Relaxed structures from a DFT study of Li on Zn's site next to Li on Zn's site in InGaZnO4 (P2/m)

They can include metastable forms and reference structures, such as a clean host or a free molecule. Learned potentials proposed many of the starting structures, and made any amorphous part.

A periodic cell (Ga24In24Li2O96Zn22, charge -2), relaxed in r2SCAN:
168
Lattice="-9.5138 3.2959 -8.5977 -2.0024 -9.8877 8.5977 -7.7605 6.5918 8.5977" pbc="T T T"
O -11.472 4.958 -5.419
O -8.61 3.309 -5.301
In -10.524 -0.002 -4.389
In -7.638 1.644 -4.304
In -10.522 3.295 -4.304
O -6.66 -0.007 -3.289
O -12.423 3.304 -3.283
O -9.573 -1.649 -3.208
O -9.574 1.638 -3.19
Ga -9.572 -1.647 -1.272
Zn -12.453 0.001 -1.331
Zn -6.701 -0.005 -1.305
Zn -12.462 3.299 -1.299
Zn -6.703 3.299 -1.296
Zn -12.461 6.593 -1.295
Ga -9.569 1.643 -1.246
Ga -3.806 1.642 -1.222
Ga -9.568 4.945 -1.222
Ga -15.337 8.219 -1.221
O -10.481 -3.292 -1.031
O -10.48 -0.004 -1.037
O -4.726 0 -1.023
O -10.479 3.292 -1.043
O -7.731 -1.652 -0.934
O -13.468 1.64 -0.918
O -7.723 1.645 -0.94
O -13.474 4.945 -0.907
O -9.561 -4.93 0.935
O -9.56 -1.64 0.931
O -9.554 1.646 0.916
O -3.799 1.65 0.933
O -9.555 4.931 0.926
O -12.547 -3.293 1.04
O -6.81 -3.294 1.03
O -3.822 -1.645 0.952
O -12.541 -0.005 1.038
O -6.804 -0.002 1.02
O -1.028 0.014 1.05
O -12.538 3.291 1.036
O -6.796 3.291 1.017
O -15.297 4.945 0.973
O -12.546 6.596 1.045
O -15.306 8.264 0.952
Ga -7.716 -4.941 1.235
Ga -1.948 -1.66 1.171
Ga -13.459 -1.647 1.232
Ga -7.718 -1.648 1.242
Ga -13.457 1.644 1.231
Ga -13.46 4.942 1.233
Zn -16.352 6.596 1.237
Zn -10.576 -6.582 1.309
Zn -10.572 -3.283 1.319
Zn -4.826 -3.299 1.305
Zn -10.567 0.004 1.336
Zn -4.827 0 1.319
Ga -7.712 1.646 1.256
Zn -10.567 3.285 1.344
O -7.711 -4.944 3.181
O -7.705 -1.654 3.178
O -13.471 -1.645 3.176
O -1.97 -1.613 3.161
O -13.461 1.646 3.175
O -7.702 1.649 3.18
O -13.445 4.939 3.18
O -7.706 4.942 3.174
O -13.456 8.238 3.185
O -10.609 -3.277 3.305
O -4.873 -3.293 3.292
O -10.615 0.016 3.31
O -4.879 0.009 3.299
O -16.353 3.288 3.262
O -10.612 3.277 3.314
O -4.873 3.302 3.298
O -16.351 6.602 3.266
O -10.609 6.562 3.309
In -6.759 -6.594 4.312
In -9.639 -4.937 4.31
In -3.869 -4.946 4.266
In -12.517 -3.289 4.308
In -6.76 -3.292 4.312
In -15.403 -1.646 4.306
In -9.629 -1.624 4.344
In -3.882 -1.642 4.286
In -12.514 0.005 4.31
In -6.779 0.004 4.349
In -15.399 1.653 4.285
In -3.892 1.653 4.306
In -12.512 3.291 4.314
In -6.779 3.295 4.347
In -15.398 4.943 4.266
In -12.511 6.583 4.313
In -9.62 1.647 4.406
In -9.627 4.917 4.352
O -8.662 -6.595 5.315
O -2.896 -6.597 5.292
O -14.422 -3.291 5.316
O -8.658 -3.304 5.323
O -2.897 -3.292 5.29
O -14.425 0.006 5.309
O -8.655 -0.013 5.335
O -14.425 3.3 5.305
O -8.653 3.305 5.337
O -5.805 -8.245 5.435
O -11.572 -4.944 5.428
O -5.802 -4.947 5.427
O -5.797 -1.653 5.432
O -11.579 -1.65 5.436
O -11.591 1.646 5.442
O -17.333 1.66 5.407
O -5.794 1.653 5.435
O -11.574 4.941 5.445
Zn -2.94 -6.597 7.266
Zn -8.71 -3.253 7.308
Zn -14.457 0.002 7.294
Li -8.715 0.039 7.29
Ga -17.335 1.649 7.345
Zn -14.457 3.295 7.288
Li -8.714 3.26 7.29
Zn -8.71 6.551 7.303
Ga -5.809 -4.938 7.367
Ga -11.556 -1.64 7.385
Ga -5.818 -1.621 7.377
Ga -11.532 1.646 7.391
Ga -5.833 1.652 7.385
Ga -11.553 4.932 7.389
O -6.721 -6.592 7.566
O -12.486 -3.298 7.571
O -6.718 -3.292 7.568
O -18.237 0.002 7.57
O -12.493 -0.002 7.577
O -6.697 0.005 7.601
O -12.495 3.294 7.578
O -6.699 3.297 7.604
O -3.959 -8.238 7.681
O -9.721 -4.938 7.67
O -3.956 -4.945 7.673
O -15.479 -1.643 7.681
O -9.734 -1.644 7.712
O -15.49 1.648 7.669
O -9.737 1.65 7.719
O -9.731 4.945 7.718
O -5.794 -4.952 9.523
O -5.785 -1.667 9.54
O -8.787 -3.308 9.635
O -11.581 -1.655 9.551
O -14.565 0.007 9.639
O -11.594 1.646 9.566
O -8.795 -0.006 9.729
Ga -9.701 1.649 9.695
O -8.796 3.304 9.735
Ga -3.948 -8.238 9.829
Ga -9.707 -4.943 9.838
Ga -15.468 -1.645 9.835
Ga -9.707 -1.634 9.766
Zn -6.837 -0.002 9.831
Zn -6.824 -6.592 9.918
Zn -12.573 -3.305 9.924
Zn -6.819 -3.298 9.901
Zn -12.583 -0.001 9.906
O -9.736 1.648 11.746
O -9.726 -1.679 11.755
O -6.857 -3.301 11.884
O -12.632 -0.014 11.895
In -8.769 0.003 12.805
In -8.767 -3.295 12.888
In -11.634 -1.66 12.887
O -10.66 -3.292 13.921
O -7.806 -4.93 14.027
